Relaxed surfaces of Ba2HfBe2O6 (R-3m)

Miller indices refer to the conventional cell with roughly a = 5.6 Å, c = 15.9 Å. A slab's termination, or an adsorbate's site, needn't be the most stable one. Unless it was free, the lattice is the bulk crystal's, which may come from another functional.

A (0001) slab (4 Ba, 4 Be, 2 Hf and 12 O atoms), relaxed in r2SCAN:
22
Lattice="5.5445 0 0 -2.7723 4.8017 0 0 0 24.982" pbc="T T F"
Ba 0 0 8.15
O 2.772 0.078 8.518
Be 2.772 1.601 8.454
O 1.454 2.362 8.518
O 4.091 2.362 8.518
Hf 0 3.201 9.705
O 0 1.535 10.996
O -1.443 4.034 10.996
O 1.443 4.034 10.996
Be 0 0 11.106
Ba 2.772 1.601 11.564
Ba 0 3.201 13.418
Be 0 0 13.876
O 1.329 0.767 13.986
O 4.216 0.767 13.986
O 2.772 3.267 13.986
Hf 2.772 1.601 15.277
O -1.318 2.44 16.464
O 1.318 2.44 16.464
Be 0 3.201 16.528
O 0 4.724 16.464
Ba 0 0 16.832

A (0001) slab with F added as an adsorbate (4 Ba, 4 Be, 1 F, 2 Hf and 12 O atoms, net moment 1 μB), relaxed in r2SCAN with the first 12 atoms held:
23
Lattice="5.5445 0 0 -2.7723 4.8017 0 0 0 24.982" pbc="T T F"
Ba 0 0 6.9
Be 2.772 1.601 7.204
O 2.772 0.078 7.268
O 1.454 2.362 7.268
O 4.091 2.362 7.268
Hf 0 3.201 8.455
O 0 1.535 9.746
O -1.443 4.034 9.746
O 1.443 4.034 9.746
Be 0 0 9.856
Ba 2.772 1.601 10.314
Ba 0 3.201 12.168
O 1.355 0.781 12.544
Be 0.024 0.011 12.655
O 2.794 3.276 12.744
O 4.236 0.776 12.761
Hf 2.701 1.565 13.958
O 1.126 2.362 14.989
O -0.183 4.617 15.009
O 4.047 2.349 15.326
Be -0.116 3.141 15.663
Ba 2.514 4.661 15.936
F 0.255 3.339 17.157

A (0001) slab (4 Ba, 4 Be, 2 Hf and 12 O atoms), relaxed in r2SCAN with the first 12 atoms held:
22
Lattice="5.5445 0 0 -2.7723 4.8017 0 0 0 24.982" pbc="T T F"
Ba 0 0 6.9
Be 2.772 1.601 7.204
O 2.772 0.078 7.268
O 1.454 2.362 7.268
O 4.091 2.362 7.268
Hf 0 3.201 8.455
O 0 1.535 9.746
O -1.443 4.034 9.746
O 1.443 4.034 9.746
Be 0 0 9.856
Ba 2.772 1.601 10.314
Ba 0 3.201 12.168
Be 0.023 0.019 12.646
O 1.357 0.789 12.583
O 4.241 0.786 12.808
O 2.793 3.295 12.872
Hf 2.693 1.532 14.034
O 1.136 2.29 15.141
O -0.177 4.563 15.072
Be -0.182 3.048 15.267
O 4.043 2.287 15.406
Ba 2.619 4.669 15.594

A (0001) slab with F added as an adsorbate (4 Ba, 4 Be, 1 F, 2 Hf and 12 O atoms, net moment 1 μB), relaxed in HSE06+D4 with the first 12 atoms held:
23
Lattice="5.5445 0 0 -2.7723 4.8017 0 0 0 24.982" pbc="T T F"
Ba 0 0 6.9
Be 2.772 1.601 7.204
O 2.772 0.078 7.268
O 1.454 2.362 7.268
O 4.091 2.362 7.268
Hf 0 3.201 8.455
O 0 1.535 9.746
O -1.443 4.034 9.746
O 1.443 4.034 9.746
Be 0 0 9.856
Ba 2.772 1.601 10.314
Ba 0 3.201 12.168
O 1.366 0.795 12.544
Be 0.048 0.031 12.715
O 4.257 0.809 12.791
O 2.795 3.294 12.852
Hf 2.742 1.549 13.926
O -0.147 4.434 14.869
O 1.008 2.399 14.953
O 3.878 2.223 15.481
Be -0.328 3.029 15.654
Ba 2.237 4.482 16.074
F 0.103 3.33 17.15

A (0001) slab (4 Ba, 4 Be, 2 Hf and 12 O atoms), relaxed in HSE06+D4 with the first 12 atoms held:
22
Lattice="5.5445 0 0 -2.7723 4.8017 0 0 0 24.982" pbc="T T F"
Ba 0 0 6.9
Be 2.772 1.601 7.204
O 2.772 0.078 7.268
O 1.454 2.362 7.268
O 4.091 2.362 7.268
Hf 0 3.201 8.455
O 0 1.535 9.746
O -1.443 4.034 9.746
O 1.443 4.034 9.746
Be 0 0 9.856
Ba 2.772 1.601 10.314
Ba 0 3.201 12.168
Be 0 0 12.596
O 1.327 0.766 12.713
O 4.218 0.766 12.713
O 2.772 3.27 12.713
Hf 2.772 1.601 13.997
O -1.316 2.441 15.175
O 1.316 2.441 15.175
Be 0 3.201 15.244
O 0 4.721 15.175
Ba 0 0 15.52
